Relaxed point defects in Ag2CdSnSSe3 (P1)

Each is one defect in a periodic cell, named by the atoms that it adds and removes. Nearby atoms may have rearranged, and its site needn't be the most stable one. Unless it was free, the lattice is the bulk crystal's, which may come from another functional.

Cd in place of one Se atom (Ag12Cd7S6Se17Sn6, charge -2), relaxed in r2SCAN+rVV10:
48
Lattice="-9.199 2.9993 5.7662 -9.2081 3.0247 -5.7939 0.0537 -11.8872 0.028" pbc="T T T"
S -7.554 -7.404 -4.426
Se -10.668 -4.207 -4.433
S -7.422 -1.475 -4.449
Se -10.772 1.408 -4.444
Ag -9.266 -6.12 -3.17
Ag -9.252 -0.348 -3.216
Cd -6.204 -8.835 -2.869
Cd -12.15 2.94 -2.875
Cd -12.39 -2.991 -2.793
Cd -5.919 -2.852 -2.815
Se -7.759 -4.404 -1.661
Se -7.89 1.473 -1.535
Se -14.122 -4.362 -1.432
Se -10.773 -1.398 -1.351
Se -13.857 1.533 -1.39
Se -10.72 -7.322 -1.291
Se -4.596 -7.328 -1.309
Se -4.686 -1.217 -1.184
Sn -9.123 -2.891 -0.114
Sn -9.15 -8.86 0.032
Sn -2.929 -8.806 -0.011
Sn -3.273 -3.109 0.028
Ag -0.078 -11.653 0.096
Ag -12.44 -5.622 0.062
Ag -6.132 -5.421 0.128
Sn -15.259 3.109 0.052
Sn -15.337 -2.551 0.204
Ag -6.095 0.701 0.181
Ag -12.087 0.501 0.294
S -10.382 -4.544 1.176
Se -7.379 -1.552 1.169
Se -7.478 -7.438 1.326
S -4.175 -10.225 1.53
S -10.206 1.536 1.624
Se -13.732 4.432 1.581
S -4.622 -4.297 1.745
Se -13.148 -1.313 1.923
Ag -12.374 -3.854 2.369
Ag -6.085 -9.197 2.743
Ag -12.238 2.405 2.681
Cd -9.112 -6.067 2.862
Ag -6.366 -3.131 3.089
Cd -8.778 -0.596 3.174
Cd -11.261 -1.502 3.712
Se -10.942 -7.44 4.199
Se -7.642 1.466 4.431
Se -8.051 -4.419 4.499
Ag -9.298 -2.262 5.46

Cd in place of one Se atom (Ag12Cd7S6Se17Sn6, charge +1, atomic moments summing to 0.6 μB), loosely relaxed in r2SCAN+rVV10:
48
Lattice="-9.199 2.9993 5.7662 -9.2081 3.0247 -5.7939 0.0537 -11.8872 0.028" pbc="T T T"
Ag -9.162 -8.637 -5.555
S -7.54 -1.442 -4.537
S -7.424 -7.337 -4.339
Se -10.64 -4.5 -4.343
Se -10.551 1.398 -4.275
Cd -6.227 -2.995 -3.054
Ag -9.154 -6.223 -2.994
Ag -9.154 -0.46 -2.985
Cd -6.12 -8.841 -2.759
Cd -12.202 -3 -2.823
Cd -12.109 2.907 -2.821
Se -13.991 1.513 -1.602
Se -13.975 -4.467 -1.535
Se -7.752 -4.438 -1.481
Cd -4.878 -0.948 -1.458
Se -7.908 1.504 -1.538
Se -4.582 -7.353 -1.248
Se -10.771 -7.288 -1.247
Se -10.787 -1.427 -1.247
Sn -15.356 3.055 -0.116
Sn -3 -8.897 0.001
Sn -9.181 -8.816 0.018
Ag -0.191 -5.635 0.039
Sn -15.304 -2.889 -0.028
Sn -9.155 -2.903 0.016
Sn -3.085 -2.765 -0.015
Ag -12.379 0.398 0.121
Ag -12.326 -5.507 0.196
Ag -6.083 -5.532 0.23
Ag -6.439 0.607 0.376
S -4.29 1.351 1.319
Se -7.519 -7.495 1.423
S -10.429 -4.432 1.429
S -4.241 -4.405 1.438
Se -7.53 -1.554 1.449
Se -13.705 -1.521 1.432
S -10.507 1.49 1.377
Se -13.884 4.492 1.423
Ag -12.096 3.005 2.422
Ag -6.016 -9.355 2.593
Ag -6.083 -3.433 2.702
Ag -12.211 -3.341 2.705
Cd -9.064 -5.996 2.944
Cd -9.151 -0.058 2.955
Se -11 -1.411 4.197
Se -10.808 -7.478 4.311
Se -7.686 1.597 4.392
Se -7.69 -4.383 4.498

Cd in place of one Ag atom (Ag11Cd7S6Se18Sn6, charge +1), relaxed in r2SCAN+rVV10:
48
Lattice="-9.199 2.9993 5.7662 -9.2081 3.0247 -5.7939 0.0537 -11.8872 0.028" pbc="T T T"
Ag -9.252 -8.466 -5.61
Ag -9.225 -2.562 -5.591
Se -10.629 -4.464 -4.35
S -7.393 -1.42 -4.361
Se -10.658 1.469 -4.371
S -7.382 -7.384 -4.345
Ag -9.192 -6.305 -3.099
Ag -9.214 -0.361 -3.104
Cd -12.223 2.972 -2.865
Cd -6.047 -8.992 -2.85
Cd -12.186 -2.962 -2.835
Cd -6.103 -2.992 -2.794
Se -13.954 -4.441 -1.554
Se -14.01 1.517 -1.581
Se -7.888 1.489 -1.563
Se -7.908 -4.445 -1.54
Se -4.636 -7.367 -1.269
Se -10.75 -7.324 -1.293
Se -4.663 -1.397 -1.287
Se -10.797 -1.347 -1.288
Sn -2.99 -8.888 0.023
Sn -9.137 -8.82 -0.015
Sn -15.318 -2.915 -0.047
Sn -3.078 -2.897 0.014
Sn -9.186 -2.845 -0.021
Sn -15.318 3.076 -0.045
Ag -12.283 -5.544 0.135
Ag -6.224 0.428 0.148
Ag -12.305 0.508 0.114
Ag -6.227 -5.49 0.162
S -4.315 -10.361 1.43
Se -7.544 -7.454 1.426
S -4.333 -4.454 1.398
S -10.504 -4.36 1.448
Se -13.737 -1.454 1.37
Se -7.55 -1.55 1.423
S -10.466 1.568 1.403
Se -13.709 4.432 1.394
Ag -6.118 -9.296 2.718
Ag -6.117 -3.385 2.707
Ag -12.287 2.601 2.676
Cd -12.26 -3.131 2.79
Cd -9.061 0.03 2.879
Cd -9.099 -5.98 2.957
Se -10.901 -7.424 4.223
Se -10.83 -1.405 4.27
Se -7.693 -4.386 4.509
Se -7.724 1.585 4.511

Cd in place of one Sn atom (Ag12Cd7S6Se18Sn5, charge -2), relaxed in r2SCAN+rVV10:
48
Lattice="-9.199 2.9993 5.7662 -9.2081 3.0247 -5.7939 0.0537 -11.8872 0.028" pbc="T T T"
Ag -9.196 -2.528 -5.654
Ag -9.226 -8.436 -5.584
Se -10.599 -4.474 -4.371
Se -10.663 1.478 -4.377
S -7.434 -7.382 -4.29
S -7.376 -1.406 -4.335
Ag -9.228 -0.367 -3.108
Ag -9.211 -6.324 -3.023
Cd -6.114 -8.913 -2.86
Cd -5.976 -3.049 -2.87
Cd -12.225 -3.055 -2.833
Cd -12.191 2.995 -2.844
Se -13.968 -4.467 -1.613
Se -7.851 -4.418 -1.558
Se -13.985 1.538 -1.569
Se -7.898 1.473 -1.539
Se -4.614 -7.385 -1.28
Se -10.799 -1.391 -1.318
Se -4.674 -1.392 -1.253
Se -10.791 -7.315 -1.2
Sn -2.986 -8.868 -0.004
Sn -9.129 -8.818 0.006
Sn -9.195 -2.888 -0.023
Sn -3.062 -2.915 -0.007
Cd -15.311 -2.828 -0.04
Sn -15.312 3.082 -0.028
Ag -6.187 -5.537 0.139
Ag -12.376 -5.441 0.137
Ag -12.334 0.449 0.192
Ag -6.236 0.428 0.167
S -4.271 -10.402 1.396
S -10.479 -4.408 1.387
S -4.326 -4.433 1.412
Se -7.592 -1.52 1.413
Se -13.628 -1.449 1.431
S -10.464 1.566 1.416
Se -13.736 4.449 1.426
Se -7.542 -7.469 1.456
Ag -6.054 -9.297 2.718
Ag -6.122 -3.372 2.705
Ag -12.271 -3.294 2.677
Ag -12.289 2.616 2.702
Cd -9.135 -0.029 2.946
Cd -9.066 -5.884 2.974
Se -10.867 -7.411 4.216
Se -10.91 -1.462 4.26
Se -7.75 -4.276 4.454
Se -7.714 1.567 4.488

Cd in place of one Sn atom (Ag12Cd7S6Se18Sn5, charge -1, atomic moments summing to 0.7 μB), relaxed in r2SCAN+rVV10:
48
Lattice="-9.199 2.9993 5.7662 -9.2081 3.0247 -5.7939 0.0537 -11.8872 0.028" pbc="T T T"
Ag -9.183 -2.573 -5.664
Ag -9.216 -8.46 -5.596
Se -10.6 -4.477 -4.377
Se -10.668 1.483 -4.369
S -7.446 -7.385 -4.291
S -7.393 -1.412 -4.347
Ag -9.218 -0.34 -3.108
Ag -9.219 -6.308 -3.043
Cd -6.108 -8.915 -2.853
Cd -5.986 -3.034 -2.875
Cd -12.218 -3.042 -2.827
Cd -12.196 2.997 -2.839
Se -13.964 -4.466 -1.603
Se -7.84 -4.427 -1.565
Se -13.975 1.533 -1.544
Se -7.888 1.478 -1.522
Se -4.608 -7.37 -1.295
Se -10.785 -1.392 -1.321
Se -4.674 -1.395 -1.253
Se -10.77 -7.306 -1.215
Sn -2.995 -8.871 -0.02
Sn -9.128 -8.816 0.028
Sn -9.194 -2.907 -0.032
Sn -3.073 -2.916 0.011
Cd -15.323 -2.829 -0.027
Sn -15.319 3.085 -0.024
Ag -12.366 -5.483 0.118
Ag -6.178 -5.546 0.128
Ag -12.318 0.428 0.182
Ag -6.227 0.415 0.169
S -4.278 -10.384 1.406
S -10.491 -4.416 1.381
S -4.341 -4.439 1.428
Se -13.628 -1.453 1.429
Se -7.61 -1.517 1.416
S -10.476 1.569 1.424
Se -13.738 4.449 1.426
Se -7.537 -7.454 1.465
Ag -6.057 -9.289 2.716
Ag -12.251 -3.27 2.675
Ag -6.118 -3.303 2.687
Ag -12.297 2.626 2.706
Cd -9.088 -5.895 2.971
Cd -9.157 -0.027 2.957
Se -10.864 -7.424 4.223
Se -10.913 -1.472 4.287
Se -7.733 -4.276 4.434
Se -7.712 1.565 4.478

Sn in place of one S atom (Ag12Cd6S5Se18Sn7, charge -2), loosely relaxed in r2SCAN+rVV10:
48
Lattice="-9.199 2.9993 5.7662 -9.2081 3.0247 -5.7939 0.0537 -11.8872 0.028" pbc="T T T"
Ag -9.524 -8.27 -5.431
Se -10.603 -4.363 -4.383
Se -10.766 1.434 -4.385
S -7.387 -1.402 -4.304
Sn -7.47 -7.308 -3.947
Ag -9.981 -6.634 -3.195
Ag -9.253 -0.373 -3.076
Cd -6.053 -3.261 -2.981
Cd -12.143 -2.838 -2.827
Cd -12.19 3.031 -2.814
Cd -5.914 -9.101 -2.683
Se -7.675 -5.179 -2.206
Se -13.887 -4.37 -1.583
Se -7.888 1.413 -1.455
Se -14.032 1.611 -1.544
Se -4.533 -7.346 -1.268
Se -4.8 -1.551 -1.331
Se -10.754 -1.343 -1.228
Se -10.912 -7.364 -0.938
Sn -8.841 -2.97 -0.244
Ag -6.271 -5.57 -0.054
Sn -15.318 -2.82 -0.081
Sn -2.939 -8.818 -0.007
Sn -3.141 -2.986 -0.016
Ag -18.288 0.463 0.001
Sn -9.08 -8.842 0.07
Ag -12.194 0.647 0.052
Sn -15.313 3.135 0.053
Ag -6.112 0.396 0.238
Ag -12.362 -5.238 0.345
Se -13.552 -1.401 1.155
S -4.449 -4.532 1.33
S -10.366 -4.23 1.416
S -4.257 -10.283 1.468
Se -7.512 -7.433 1.489
Se -7.635 -1.319 1.513
S -10.386 1.558 1.507
Se -13.62 4.395 1.464
Ag -6.088 -3.153 2.476
Ag -12.3 -3.235 2.597
Ag -12.347 2.4 2.689
Ag -6.103 -9.275 2.83
Cd -9.162 -5.878 2.905
Cd -9.04 0.08 3.155
Se -10.956 -7.409 4.133
Se -10.909 -1.448 4.238
Se -7.606 -4.282 4.3
Se -7.716 1.76 4.721

Sn in place of one S atom (Ag12Cd6S5Se18Sn7, charge -1, atomic moments summing to 0.6 μB), loosely relaxed in r2SCAN+rVV10:
48
Lattice="-9.199 2.9993 5.7662 -9.2081 3.0247 -5.7939 0.0537 -11.8872 0.028" pbc="T T T"
Ag -9.353 -8.384 -5.373
Se -10.59 -4.366 -4.405
S -7.371 -1.394 -4.281
Se -10.766 1.424 -4.348
Sn -7.451 -7.194 -3.866
Ag -10.034 -6.64 -3.244
Ag -9.299 -0.45 -3.103
Cd -6.018 -3.245 -2.979
Cd -12.142 -2.824 -2.872
Cd -12.253 3.001 -2.826
Cd -5.957 -9.237 -2.546
Se -7.623 -5.149 -2.119
Se -13.857 -4.397 -1.621
Se -14.084 1.592 -1.551
Se -7.977 1.383 -1.46
Se -4.77 -1.515 -1.362
Se -4.542 -7.388 -1.331
Se -10.796 -1.341 -1.224
Se -10.934 -7.373 -0.979
Sn -8.916 -2.98 -0.275
Sn -3.108 -2.944 -0.053
Sn -15.195 -2.84 -0.069
Sn -2.948 -8.834 0.008
Ag -6.167 -5.604 0.013
Ag -18.269 0.494 0.026
Ag -12.195 0.711 0.036
Sn -15.339 3.134 0.035
Sn -9.12 -8.818 0.072
Ag -6.13 0.383 0.166
Ag -12.269 -5.18 0.291
Se -13.496 -1.362 1.174
S -4.42 -4.448 1.34
S -4.303 -10.298 1.45
Se -13.641 -7.362 1.421
Se -7.637 -1.363 1.449
Se -7.518 -7.425 1.462
S -10.323 -4.24 1.462
S -10.442 1.622 1.527
Ag -6.17 -3.214 2.522
Ag -12.288 -3.227 2.577
Ag -12.385 2.604 2.681
Ag -6.141 -9.273 2.808
Cd -9.134 -5.905 2.953
Cd -9.085 0.038 3.056
Se -10.897 -1.475 4.244
Se -10.872 -7.449 4.254
Se -7.59 -4.331 4.393
Se -7.759 1.697 4.661

Sn in place of one Se atom (Ag12Cd6S6Se17Sn7, charge -2), loosely relaxed in r2SCAN+rVV10:
48
Lattice="-9.199 2.9993 5.7662 -9.2081 3.0247 -5.7939 0.0537 -11.8872 0.028" pbc="T T T"
Ag -9.139 -8.513 -5.66
Ag -9.322 -2.611 -5.53
S -7.392 -7.278 -4.41
S -7.354 -1.468 -4.374
Se -10.654 1.468 -4.439
Se -10.742 -4.445 -4.229
Ag -9.289 -0.439 -3.24
Ag -9.152 -6.27 -3.049
Cd -6.207 -8.934 -2.916
Cd -12.152 2.877 -2.852
Cd -12.406 -2.904 -2.82
Cd -5.816 -2.899 -2.813
Se -7.746 -4.348 -1.669
Se -8.007 1.514 -1.588
Se -14.189 -4.273 -1.516
Se -13.895 1.453 -1.455
Se -4.695 -7.477 -1.266
Se -10.828 -7.264 -1.317
Se -10.802 -1.374 -1.322
Se -4.698 -1.229 -1.149
Sn -3.022 -2.965 -0.17
Sn -9.11 -2.843 -0.108
Sn -2.995 -8.881 0.037
Sn -9.183 -8.725 -0.038
Sn -15.3 3.055 -0.05
Ag -12.534 -5.442 0.066
Ag -6.129 -5.438 0.119
Sn -15.201 -2.44 0.168
Ag -6.27 0.709 0.169
Ag -12.274 0.392 0.361
S -10.344 -4.605 1.086
Se -7.517 -1.433 1.264
Se -7.503 -7.414 1.367
Se -13.762 4.453 1.425
S -4.246 -10.379 1.492
S -4.426 -4.258 1.48
S -10.414 1.703 1.458
Se -13.089 -1.496 2.045
Ag -12.189 -4.098 2.598
Ag -6.097 -9.259 2.679
Ag -6.247 -3.215 2.776
Ag -12.313 2.601 2.751
Cd -9.073 -5.936 2.93
Cd -9.212 -0.118 2.91
Sn -11.022 -1.863 3.927
Se -10.858 -7.399 4.247
Se -7.682 1.501 4.419
Se -7.891 -4.257 4.454

Sn in place of one Se atom (Ag12Cd6S6Se17Sn7, charge -1, atomic moments summing to 0.6 μB), loosely relaxed in r2SCAN+rVV10:
48
Lattice="-9.199 2.9993 5.7662 -9.2081 3.0247 -5.7939 0.0537 -11.8872 0.028" pbc="T T T"
Ag -9.345 -2.569 -5.654
Ag -9.184 -8.474 -5.604
S -7.397 -7.285 -4.394
S -7.381 -1.492 -4.395
Se -10.67 1.448 -4.442
Se -10.718 -4.383 -4.289
Ag -9.284 -0.434 -3.237
Ag -9.195 -6.249 -3.092
Cd -6.193 -8.905 -2.874
Cd -12.154 2.887 -2.86
Cd -12.395 -2.945 -2.789
Cd -5.861 -2.895 -2.812
Se -7.764 -4.379 -1.682
Se -7.988 1.496 -1.582
Se -14.177 -4.3 -1.483
Se -13.902 1.467 -1.459
Se -4.643 -7.415 -1.265
Se -10.804 -7.285 -1.312
Se -10.803 -1.376 -1.324
Se -4.705 -1.238 -1.157
Sn -3.104 -2.972 -0.086
Sn -9.132 -2.879 -0.131
Sn -2.991 -8.877 0.041
Sn -9.168 -8.752 -0.031
Sn -15.303 3.047 -0.025
Ag -12.501 -5.474 0.082
Ag -6.17 -5.441 0.118
Sn -15.218 -2.465 0.174
Ag -6.237 0.721 0.168
Ag -12.28 0.379 0.322
S -10.333 -4.615 1.123
Se -7.47 -1.505 1.215
Se -7.488 -7.447 1.371
Se -13.776 4.457 1.447
S -4.248 -10.343 1.519
S -4.453 -4.314 1.506
S -10.434 1.682 1.473
Se -13.097 -1.474 2.045
Ag -12.189 -4.071 2.576
Ag -6.119 -9.275 2.742
Ag -6.241 -3.226 2.822
Cd -8.995 -0.047 2.769
Ag -12.328 2.626 2.752
Cd -9.051 -5.991 2.94
Sn -11.014 -1.687 3.824
Se -10.871 -7.406 4.253
Se -7.892 -4.292 4.462
Se -7.723 1.505 4.485

Sn in place of one Ag atom (Ag11Cd6S6Se18Sn7, charge +3), relaxed in r2SCAN+rVV10:
48
Lattice="-9.199 2.9993 5.7662 -9.2081 3.0247 -5.7939 0.0537 -11.8872 0.028" pbc="T T T"
Ag -9.301 -8.465 -5.608
Ag -9.198 -2.609 -5.63
S -7.407 -1.455 -4.377
Se -10.662 1.449 -4.361
S -7.415 -7.405 -4.336
Se -10.613 -4.437 -4.348
Ag -9.223 -6.323 -3.118
Ag -9.18 -0.36 -3.089
Cd -6.07 -9.045 -2.922
Cd -12.247 2.98 -2.872
Cd -12.18 -2.963 -2.813
Cd -6.183 -2.969 -2.725
Se -13.905 -4.504 -1.552
Se -14.019 1.492 -1.592
Se -7.872 1.498 -1.552
Se -8.005 -4.454 -1.532
Se -4.584 -7.329 -1.353
Se -10.766 -7.315 -1.303
Se -4.681 -1.38 -1.296
Se -10.833 -1.285 -1.291
Sn -15.318 -3.036 -0.071
Sn -9.188 -2.748 -0.058
Sn -15.319 3.055 -0.052
Sn -9.137 -8.795 -0.032
Sn -2.928 -8.916 0.054
Ag -6.281 -5.481 0.121
Sn -3.166 -2.849 0.089
Ag -12.297 0.588 0.105
Ag -12.245 -5.602 0.161
Ag -6.227 0.431 0.163
S -4.34 -4.541 1.346
S -4.34 -10.317 1.432
Se -7.527 -7.438 1.405
Se -7.491 -1.604 1.423
Se -13.719 -1.467 1.393
S -10.449 1.594 1.406
Se -13.701 4.393 1.387
S -10.611 -4.275 1.541
Ag -6.052 -3.447 2.709
Ag -12.301 2.56 2.661
Ag -6.161 -9.307 2.753
Cd -8.927 0.104 2.758
Sn -12.216 -2.97 2.866
Cd -9.054 -6.035 3.026
Se -10.928 -7.443 4.194
Se -10.778 -1.329 4.265
Se -7.626 -4.407 4.527
Se -7.755 1.572 4.551

Sn in place of one Ag atom (Ag11Cd6S6Se18Sn7, charge +1), loosely relaxed in r2SCAN+rVV10:
48
Lattice="-9.199 2.9993 5.7662 -9.2081 3.0247 -5.7939 0.0537 -11.8872 0.028" pbc="T T T"
Ag -9.274 -2.529 -5.635
Sn -9.324 -8.479 -5.311
Se -10.585 -4.507 -4.374
S -7.406 -1.455 -4.39
S -7.082 -7.221 -4.246
Se -10.855 1.268 -4.207
Ag -9.132 -6.339 -3.139
Ag -9.132 -0.405 -3.055
Cd -12.155 -2.971 -2.881
Cd -5.886 -8.991 -2.778
Cd -6.055 -3 -2.828
Cd -12.295 3.045 -2.825
Se -7.899 -4.411 -1.595
Se -7.862 1.534 -1.628
Se -14.11 1.603 -1.599
Se -13.909 -4.42 -1.539
Se -10.717 -7.297 -1.318
Se -4.604 -7.286 -1.276
Se -10.793 -1.369 -1.301
Se -4.686 -1.402 -1.247
Sn -9.131 -8.832 -0.031
Sn -3.041 -8.816 -0.014
Sn -3.17 -3.027 -0.012
Sn -9.192 -2.87 -0.017
Sn -15.121 -2.758 -0.045
Ag -12.342 0.547 0.02
Sn -15.367 3.119 0.008
Ag -6.299 -5.543 0.096
Ag -12.258 -5.509 0.164
Ag -6.274 0.448 0.15
S -10.481 1.551 1.349
S -4.33 -10.347 1.397
Se -7.545 -7.485 1.426
S -4.446 -4.527 1.413
S -10.432 -4.398 1.426
Se -7.598 -1.499 1.431
Se -13.585 -1.363 1.413
Se -13.671 4.41 1.378
Ag -12.253 -3.304 2.64
Ag -6.081 -9.235 2.742
Ag -6.166 -3.341 2.702
Ag -12.312 2.495 2.678
Cd -9.047 -5.94 2.934
Cd -9.194 -0.013 2.925
Se -10.945 -7.385 4.146
Se -10.934 -1.493 4.238
Se -7.796 1.637 4.513
Se -7.675 -4.391 4.551

Sn in place of one Ag atom (Ag11Cd6S6Se18Sn7, charge +2, atomic moments summing to 0.7 μB), loosely relaxed in r2SCAN+rVV10:
48
Lattice="-9.199 2.9993 5.7662 -9.2081 3.0247 -5.7939 0.0537 -11.8872 0.028" pbc="T T T"
Ag -9.265 -2.509 -5.604
Sn -9.196 -8.641 -5.521
S -7.227 -7.332 -4.348
Se -10.58 -4.493 -4.347
S -7.416 -1.437 -4.338
Se -10.785 1.385 -4.241
Ag -9.137 -6.352 -3.132
Ag -9.215 -0.401 -3.063
Cd -12.147 -2.968 -2.854
Cd -6.069 -3.013 -2.809
Cd -12.308 3.072 -2.779
Cd -5.95 -9.004 -2.723
Se -7.882 -4.456 -1.575
Se -13.938 -4.417 -1.555
Se -7.915 1.517 -1.613
Se -14.078 1.558 -1.57
Se -10.73 -7.268 -1.302
Se -4.61 -7.302 -1.264
Se -10.807 -1.359 -1.27
Se -4.685 -1.381 -1.27
Sn -3.133 -2.971 -0.052
Sn -15.185 -2.762 -0.094
Sn -9.154 -8.82 -0.025
Sn -9.177 -2.881 -0.036
Sn -3.05 -8.808 0.055
Ag -12.268 -5.473 0.149
Ag -6.213 -5.484 0.136
Ag -6.282 0.433 0.117
Ag -12.372 0.495 0.116
Sn -15.313 3.07 0.054
S -4.348 -10.377 1.395
Se -7.534 -7.465 1.392
S -10.445 -4.378 1.418
S -4.36 -4.448 1.436
Se -13.655 -1.454 1.438
Se -7.574 -1.519 1.407
S -10.51 1.58 1.377
Se -13.683 4.473 1.401
Ag -6.081 -9.203 2.704
Ag -6.166 -3.365 2.686
Ag -12.238 -3.311 2.685
Ag -12.294 2.601 2.71
Cd -9.219 -0.056 2.846
Cd -9.024 -5.907 2.875
Se -10.864 -7.383 4.225
Se -10.919 -1.492 4.244
Se -7.733 1.552 4.443
Se -7.71 -4.353 4.533

Sn in place of one Cd atom (Ag12Cd5S6Se18Sn7, charge +2), relaxed in r2SCAN+rVV10:
48
Lattice="-9.199 2.9993 5.7662 -9.2081 3.0247 -5.7939 0.0537 -11.8872 0.028" pbc="T T T"
Ag -9.234 -8.459 -5.613
Ag -9.304 -2.554 -5.588
Se -10.65 1.47 -4.386
S -7.392 -7.373 -4.327
Se -10.647 -4.487 -4.335
S -7.395 -1.44 -4.339
Ag -9.215 -6.326 -3.081
Ag -9.233 -0.359 -3.087
Sn -6.091 -2.946 -2.88
Cd -6.03 -8.949 -2.807
Cd -12.213 -2.982 -2.849
Cd -12.186 2.987 -2.846
Se -7.829 -4.378 -1.615
Se -13.981 1.497 -1.577
Se -7.912 1.515 -1.586
Se -14 -4.411 -1.536
Se -10.766 -7.282 -1.251
Se -4.614 -7.34 -1.289
Se -4.7 -1.449 -1.316
Se -10.836 -1.349 -1.286
Sn -15.39 -2.893 -0.05
Sn -15.214 3.115 -0.067
Sn -3.027 -8.87 -0.005
Sn -9.152 -8.811 -0.003
Sn -2.999 -2.993 0.018
Sn -9.203 -2.784 0.023
Ag -6.21 -5.558 0.12
Ag -12.34 -5.477 0.179
Ag -12.314 0.503 0.168
Ag -6.264 0.503 0.155
S -4.305 -10.402 1.412
Se -7.535 -7.465 1.434
S -4.364 -4.45 1.394
S -10.434 -4.39 1.365
Se -7.523 -1.51 1.416
S -10.448 1.554 1.422
Se -13.686 4.445 1.445
Se -13.754 -1.45 1.461
Ag -6.097 -9.321 2.71
Ag -6.133 -3.378 2.705
Ag -12.201 -3.343 2.711
Ag -12.258 2.606 2.701
Cd -9.116 -5.975 2.934
Cd -9.074 0.007 2.937
Se -10.892 -7.428 4.239
Se -10.877 -1.471 4.201
Se -7.734 -4.346 4.501
Se -7.695 1.564 4.545

Ag in place of one Cd atom (Ag33Cd15S16Se48Sn16, charge -1), relaxed in r2SCAN+rVV10:
128
Lattice="-0.0446 11.8619 11.532 0.0628 -11.9126 11.588 12.2444 -0.0282 -11.5509" pbc="T T T"
Ag 12.158 2.573 -8.869
Se 10.637 1.481 -7.063
Ag 9.149 -2.615 -5.66
Se 7.727 1.437 -4.357
S 10.957 -1.48 -4.335
S 10.909 4.493 -4.307
Ag 9.13 -0.402 -3.073
Ag 9.052 5.536 -3.072
Cd 6.187 -3.058 -2.819
Cd 6.138 2.882 -2.823
Se 10.545 -4.538 -1.501
Se 4.362 1.439 -1.539
Se 10.542 1.407 -1.516
Se 10.482 7.354 -1.53
Se 7.61 -1.471 -1.257
Se 7.562 4.461 -1.255
Sn 9.246 -8.909 0.034
Sn 9.223 -2.97 0.017
Sn 3.088 -2.937 0.013
Sn 3.101 3.037 0.023
Sn 9.197 2.966 -0.008
Ag 12.269 -11.52 0.134
Ag 6.12 -5.571 0.117
Ag 12.237 0.301 0.142
Ag 6.083 0.396 0.11
Ag 12.203 6.271 0.106
Se 10.84 -7.494 1.421
Se 4.668 -1.527 1.43
S 1.762 1.542 1.424
S 7.927 1.47 1.434
Se 4.667 4.389 1.449
Se 10.775 4.371 1.42
S 7.854 7.439 1.429
Se 10.745 10.327 1.393
S 7.919 -4.447 1.454
Se 10.824 -1.603 1.451
Ag 12.257 -3.5 2.643
Ag 6.068 2.525 2.642
Ag 6.077 -3.372 2.69
Ag 12.175 2.519 2.686
Ag 5.973 8.445 2.663
Ag 12.148 8.49 2.67
Cd 3.082 -0.042 2.939
Cd 9.178 5.827 2.938
Cd 9.151 11.762 2.929
Cd 3.129 -6.024 2.955
Cd 9.264 -6.045 2.963
Cd 9.251 -0.12 2.957
Ag 3.126 5.765 3.024
Se 1.272 4.41 4.22
Se 7.385 10.316 4.228
Se 7.498 -7.499 4.273
Se 7.47 -1.555 4.261
Se 1.341 -1.522 4.253
Se 7.42 4.396 4.254
Se 10.703 -4.468 4.506
Se 4.566 -4.448 4.511
Se 4.54 1.522 4.493
Se 10.663 1.47 4.519
Se 4.485 7.433 4.501
Se 10.634 7.41 4.483
Sn 6.203 -11.888 5.825
Sn 0.044 -5.913 5.792
Sn 6.173 -5.944 5.801
Sn 0.011 0.032 5.78
Sn 6.135 0.013 5.77
Ag 3.06 3.459 5.819
Sn 6.11 6 5.765
Ag 9.224 -8.571 5.914
Ag 3.08 -8.546 5.913
Ag 3.043 -2.612 5.906
Ag 9.204 -2.632 5.888
Ag 9.14 3.336 5.889
Se 1.612 1.468 7.141
S 4.88 -7.417 7.248
Se 1.628 -4.517 7.215
Se 7.758 -4.529 7.205
S 4.847 -1.462 7.221
S 10.99 -1.501 7.237
Se 7.73 1.404 7.192
S 10.971 4.423 7.214
S 4.852 4.489 7.222
Se 7.736 7.338 7.218
Se 1.568 7.371 7.162
S 4.807 10.419 7.221
Ag 9.126 -0.451 8.448
Ag 2.98 -0.382 8.417
Ag 2.969 5.526 8.421
Ag 2.937 11.449 8.446
Ag 3.038 -6.357 8.502
Ag 9.126 5.467 8.457
Cd 6.172 -3.067 8.729
Cd 0.044 -3.044 8.734
Cd 0.026 2.897 8.685
Cd 6.148 2.861 8.719
Cd 0.005 8.815 8.699
Cd 0.109 -8.992 8.773
Se 4.421 -4.508 10.039
Se 4.387 1.408 10.028
Se 10.505 1.397 10.019
Se 4.356 7.366 10.011
Se 1.52 -7.406 10.324
Se 1.499 -1.463 10.256
Se 7.621 -1.498 10.285
Se 7.587 4.437 10.273
Se 1.468 4.462 10.26
Se 1.418 10.407 10.268
Sn 3.058 -2.991 11.588
Sn 9.216 -3.001 11.579
Sn 3.065 2.965 11.555
Ag 6.069 -5.61 11.739
Ag 0.054 -5.485 11.722
Ag 6.096 0.335 11.686
Se 4.685 -1.578 12.969
S 1.787 1.489 13.013
S 7.904 1.47 13.004
Se 4.659 4.373 12.963
S 1.75 7.444 12.988
S 1.907 -4.509 13.054
Ag 6.058 2.532 14.247
Cd 3.118 -0.137 14.511
Se 1.342 -1.578 15.811
Se 1.323 4.389 15.797
Se 4.544 1.461 16.064
Sn 0.052 -5.974 17.337
Sn 0.041 -0.003 17.336
Ag 3.093 -2.633 17.442
Se 1.622 1.401 18.76
